Relaxed structures: Fm-3m CaS(100) on R-3m RbLuS2(10-11)

8 cells of CaS(100) on 4 of RbLuS2(10-11), with [01-1] along [01-1-1]; the film is strained by −1.3% and −4.9% in the plane and +1.2% along its normal. The learned potential PET-MAD placed the film on the substrate, for up to three pairs of terminations. DFT then relaxed up to 6 Å on each side of the interface, with the rest of the substrate held and the rest of the film rigid, and the same atoms of each slab alone.

The interface (56 Ca, 24 Lu, 24 Rb and 104 S atoms), relaxed in r2SCAN+rVV10:
208
Lattice="-1.9743 7.6853 0 -15.7943 0 0 0 0 53.76" pbc="T T F"
Rb -13.85 4.875 6.804
Rb -5.952 4.875 6.804
S -15.766 7.244 7.759
S -11.877 7.165 7.809
S -7.869 7.244 7.759
S -3.979 7.165 7.809
Lu -15.809 0.789 8.863
Lu -11.835 0.834 8.899
Lu -7.912 0.789 8.863
Lu -3.937 0.834 8.899
S -9.859 2.547 9.589
S -1.962 2.547 9.589
S -13.832 2.6 9.557
S -5.935 2.6 9.557
Rb -15.847 5.069 10.241
Rb -7.949 5.069 10.241
Rb -11.795 5.046 10.272
Rb -3.898 5.046 10.272
S -13.83 7.574 11.286
S -9.861 7.581 11.278
S -5.933 7.574 11.286
S -1.963 7.581 11.278
Lu -13.821 1.583 12.102
Lu -9.869 1.569 12.104
Lu -5.923 1.583 12.102
Lu -1.972 1.569 12.104
S -15.794 3.155 13.017
S -11.846 3.155 13.017
S -7.897 3.155 13.017
S -3.949 3.155 13.017
Rb -13.82 5.657 13.794
Rb -9.871 5.657 13.794
Rb -5.923 5.657 13.794
Rb -1.974 5.657 13.794
S -13.82 0.472 14.572
S -9.871 0.472 14.572
S -5.923 0.472 14.572
S -1.974 0.472 14.572
Lu -15.794 2.067 15.485
Lu -11.846 2.067 15.485
Lu -7.897 2.067 15.485
Lu -3.949 2.067 15.485
S -13.82 3.663 16.399
S -9.871 3.663 16.399
S -5.923 3.663 16.399
S -1.974 3.663 16.399
Rb -15.794 6.164 17.176
Rb -11.846 6.164 17.176
Rb -7.897 6.164 17.176
Rb -3.949 6.164 17.176
S -15.794 0.98 17.953
S -11.846 0.98 17.953
S -7.897 0.98 17.953
S -3.949 0.98 17.953
Lu -13.82 2.575 18.867
Lu -9.871 2.575 18.867
Lu -5.923 2.575 18.867
Lu -1.974 2.575 18.867
S -15.794 4.17 19.78
S -11.846 4.17 19.78
S -7.897 4.17 19.78
S -3.949 4.17 19.78
Rb -13.82 6.671 20.558
Rb -9.871 6.671 20.558
Rb -5.923 6.671 20.558
Rb -1.974 6.671 20.558
S -13.82 1.487 21.335
S -9.871 1.487 21.335
S -5.923 1.487 21.335
S -1.974 1.487 21.335
Lu -15.785 3.057 22.234
Lu -11.839 3.059 22.244
Lu -3.958 3.076 22.214
Lu -7.904 3.074 22.256
S -13.813 4.707 23.135
S -9.877 4.698 23.132
S -5.935 4.74 23.086
S -1.963 4.716 23.068
Rb -3.896 7.21 23.991
Rb -15.861 7.179 24.11
Rb -11.726 7.204 24.138
Rb -7.979 7.264 24.05
S -15.825 1.995 24.686
S -11.81 1.986 24.706
S -3.972 2.073 24.68
S -7.883 2.087 24.783
Lu -1.977 3.744 25.45
Lu -13.829 3.614 25.487
Lu -5.938 3.809 25.497
Lu -9.844 3.751 25.567
S -3.924 5.071 26.519
S -7.9 5.21 26.528
S -11.899 4.958 26.599
S -15.782 4.881 26.653
Rb -5.654 7.676 26.97
Rb -13.87 7.452 27.07
S -13.327 2.016 29.423
S -1.295 1.093 29.49
S -9.64 2.993 29.531
Ca -15.67 3.573 29.507
Ca -11.969 4.498 29.496
Ca -8.282 5.41 29.469
S -5.934 3.939 29.703
S -10.633 6.911 29.693
S -4.929 0.146 29.753
Ca -7.295 1.573 29.803
S -2.205 4.929 29.849
S -14.298 5.975 29.829
Ca -4.525 6.285 29.835
Ca -16.706 7.327 29.782
Ca -3.582 2.585 29.884
Ca -10.951 0.668 30.027
S -15.67 3.488 32.526
S -11.974 4.453 32.522
S -8.271 5.423 32.532
Ca -4.955 0.124 32.589
Ca -1.239 1.115 32.551
S -7.303 1.583 32.592
Ca -13.347 2.093 32.551
S -3.589 2.536 32.627
Ca -9.626 3.066 32.557
Ca -5.949 3.987 32.577
Ca -2.201 4.941 32.616
Ca -14.318 5.885 32.596
S -4.563 6.389 32.601
Ca -10.605 6.838 32.556
S -16.664 7.375 32.578
S -10.989 0.648 32.676
S -4.942 0.144 35.445
Ca -10.988 0.624 35.445
S -1.24 1.105 35.445
Ca -7.287 1.585 35.445
S -13.333 2.065 35.445
Ca -3.585 2.546 35.445
S -9.631 3.026 35.445
Ca -15.677 3.506 35.445
S -5.929 3.987 35.445
Ca -11.975 4.467 35.445
S -2.227 4.947 35.445
Ca -8.274 5.428 35.445
S -14.32 5.908 35.445
Ca -4.572 6.388 35.445
S -10.618 6.869 35.445
Ca -16.664 7.349 35.445
Ca -4.942 0.144 38.321
S -10.988 0.624 38.321
Ca -1.24 1.105 38.321
S -7.287 1.585 38.321
Ca -13.333 2.065 38.321
S -3.585 2.546 38.321
Ca -9.631 3.026 38.321
S -15.677 3.506 38.321
Ca -5.929 3.987 38.321
S -11.975 4.467 38.321
Ca -2.227 4.947 38.321
S -8.274 5.428 38.321
Ca -14.32 5.908 38.321
S -4.572 6.388 38.321
Ca -10.618 6.869 38.321
S -16.664 7.349 38.321
S -4.942 0.144 41.196
Ca -10.988 0.624 41.196
S -1.24 1.105 41.196
Ca -7.287 1.585 41.196
S -13.333 2.065 41.196
Ca -3.585 2.546 41.196
S -9.631 3.026 41.196
Ca -15.677 3.506 41.196
S -5.929 3.987 41.196
Ca -11.975 4.467 41.196
S -2.227 4.947 41.196
Ca -8.274 5.428 41.196
S -14.32 5.908 41.196
Ca -4.572 6.388 41.196
S -10.618 6.869 41.196
Ca -16.664 7.349 41.196
S -10.985 0.625 44.047
S -7.283 1.585 44.047
S -3.581 2.546 44.047
S -15.674 3.507 44.047
S -11.972 4.467 44.047
S -8.27 5.428 44.047
S -4.568 6.389 44.047
S -16.661 7.349 44.047
Ca -4.937 0.144 44.078
Ca -1.235 1.105 44.078
Ca -13.328 2.065 44.078
Ca -9.626 3.026 44.078
Ca -5.924 3.987 44.078
Ca -2.223 4.947 44.078
Ca -14.315 5.908 44.078
Ca -10.613 6.869 44.078
Ca -10.984 0.622 46.871
Ca -7.282 1.582 46.871
Ca -3.58 2.543 46.871
Ca -15.673 3.503 46.871
Ca -11.971 4.464 46.871
Ca -8.269 5.425 46.871
Ca -4.567 6.385 46.871
Ca -16.66 7.346 46.871
S -4.937 0.142 46.959
S -1.236 1.102 46.959
S -13.328 2.063 46.959
S -9.626 3.024 46.959
S -5.924 3.984 46.959
S -2.223 4.945 46.959
S -14.315 5.906 46.959
S -10.613 6.866 46.959

The strained slab of Fm-3m CaS(100) alone (56 Ca and 56 S atoms), relaxed in r2SCAN+rVV10:
112
Lattice="-1.9743 7.6853 0 -15.7943 0 0 0 0 30.72" pbc="T T F"
S -4.942 0.146 6.722
S -1.24 1.107 6.721
S -13.333 2.067 6.722
S -9.631 3.028 6.722
S -5.929 3.988 6.721
S -2.227 4.949 6.721
S -14.32 5.91 6.721
S -10.618 6.871 6.722
Ca -10.989 0.626 6.818
Ca -7.287 1.587 6.818
Ca -3.585 2.548 6.818
Ca -15.677 3.508 6.818
Ca -11.976 4.469 6.818
Ca -8.274 5.43 6.818
Ca -4.572 6.39 6.818
Ca -16.664 7.351 6.818
Ca -4.943 0.147 9.605
S -10.989 0.627 9.627
Ca -1.241 1.108 9.604
S -7.287 1.588 9.627
Ca -13.334 2.069 9.605
S -3.586 2.549 9.627
Ca -9.632 3.029 9.604
S -15.678 3.51 9.627
Ca -5.93 3.99 9.604
S -11.976 4.47 9.627
Ca -2.229 4.951 9.604
S -8.275 5.431 9.627
Ca -14.321 5.911 9.604
S -4.573 6.391 9.627
Ca -10.619 6.872 9.604
S -16.666 7.352 9.627
S -4.943 0.149 12.482
Ca -10.99 0.629 12.482
S -1.242 1.109 12.482
Ca -7.288 1.59 12.482
S -13.334 2.07 12.482
Ca -3.586 2.55 12.482
S -9.632 3.031 12.482
Ca -15.679 3.511 12.482
S -5.931 3.991 12.482
Ca -11.977 4.472 12.482
S -2.229 4.952 12.482
Ca -8.275 5.432 12.482
S -14.321 5.913 12.482
Ca -4.573 6.393 12.482
S -10.62 6.873 12.482
Ca -16.666 7.354 12.482
Ca -4.943 0.149 15.358
S -10.99 0.629 15.358
Ca -1.242 1.109 15.358
S -7.288 1.59 15.358
Ca -13.334 2.07 15.358
S -3.586 2.55 15.358
Ca -9.632 3.031 15.358
S -15.679 3.511 15.358
Ca -5.931 3.991 15.358
S -11.977 4.472 15.358
Ca -2.229 4.952 15.358
S -8.275 5.432 15.358
Ca -14.321 5.913 15.358
S -4.573 6.393 15.358
Ca -10.62 6.873 15.358
S -16.666 7.354 15.358
S -4.943 0.149 18.233
Ca -10.99 0.629 18.233
S -1.242 1.109 18.233
Ca -7.288 1.59 18.233
S -13.334 2.07 18.233
Ca -3.586 2.55 18.233
S -9.632 3.031 18.233
Ca -15.679 3.511 18.233
S -5.931 3.991 18.233
Ca -11.977 4.472 18.233
S -2.229 4.952 18.233
Ca -8.275 5.432 18.233
S -14.321 5.913 18.233
Ca -4.573 6.393 18.233
S -10.62 6.873 18.233
Ca -16.666 7.354 18.233
Ca -4.939 0.149 21.115
S -10.986 0.629 21.084
Ca -1.237 1.109 21.115
S -7.284 1.59 21.084
Ca -13.329 2.07 21.115
S -3.582 2.551 21.084
Ca -9.628 3.031 21.115
S -15.675 3.511 21.084
Ca -5.926 3.991 21.115
S -11.973 4.472 21.084
Ca -2.224 4.952 21.115
S -8.271 5.433 21.084
Ca -14.317 5.913 21.115
S -4.57 6.393 21.084
Ca -10.615 6.873 21.115
S -16.662 7.354 21.084
Ca -10.985 0.626 23.909
Ca -7.283 1.587 23.909
Ca -3.582 2.547 23.909
Ca -15.674 3.508 23.909
Ca -11.972 4.469 23.909
Ca -8.271 5.429 23.909
Ca -4.569 6.39 23.909
Ca -16.661 7.351 23.909
S -4.939 0.146 23.996
S -1.237 1.107 23.996
S -13.33 2.068 23.996
S -9.628 3.028 23.996
S -5.926 3.989 23.996
S -2.224 4.95 23.996
S -14.317 5.91 23.996
S -10.615 6.871 23.996
